Relaxed structures from a DFT study of a stack of MoSe2, WSe2 and WSe2 (bottom to top) in AbA CaC AbA stacking; sites lettered from the bottom, anions in capitals, strained to a common lattice

They can include metastable forms, forms that only their symmetry keeps from distorting, and reference structures, such as a clean host or a free molecule. Many lattices were held, and may come from another functional.

A free-standing sheet (1 Mo, 6 Se and 2 W atoms), relaxed in r2SCAN+rVV10:
9
Lattice="2.8604 -1.6514 0 2.8604 1.6514 0 0 0 31" pbc="T T F"
Se 0 0 7.235
Mo 1.907 0 8.896
Se 0 0 10.557
Se 3.814 0 13.82
W 0 0 15.488
Se 3.814 0 17.156
Se 0 0 20.436
W 1.907 0 22.103
Se 0 0 23.771

A free-standing sheet (1 Mo, 6 Se and 2 W atoms), relaxed in rev-vdW-DF2:
9
Lattice="2.8555 -1.6486 0 2.8555 1.6486 0 0 0 31" pbc="T T F"
Se 0 0 7.274
Mo 1.904 0 8.951
Se 0 0 10.63
Se 3.807 0 13.795
W 0 0 15.484
Se 3.807 0 17.173
Se 0 0 20.357
W 1.904 0 22.045
Se 0 0 23.733

A free-standing sheet (1 Mo, 6 Se and 2 W atoms), relaxed in optB86b-vdW:
9
Lattice="2.8534 -1.6474 0 2.8534 1.6474 0 0 0 31" pbc="T T F"
Se 0 0 7.258
Mo 1.902 0 8.936
Se 0 0 10.615
Se 3.805 0 13.794
W 0 0 15.483
Se 3.805 0 17.173
Se 0 0 20.372
W 1.902 0 22.061
Se 0 0 23.749

A free-standing sheet (1 Mo, 6 Se and 2 W atoms), relaxed in LDA:
9
Lattice="2.8144 -1.6249 0 2.8144 1.6249 0 0 0 31" pbc="T T F"
Se 0 0 7.425
Mo 1.876 0 9.085
Se 0 0 10.747
Se 3.753 0 13.805
W 0 0 15.479
Se 3.753 0 17.154
Se 0 0 20.239
W 1.876 0 21.912
Se 0 0 23.584
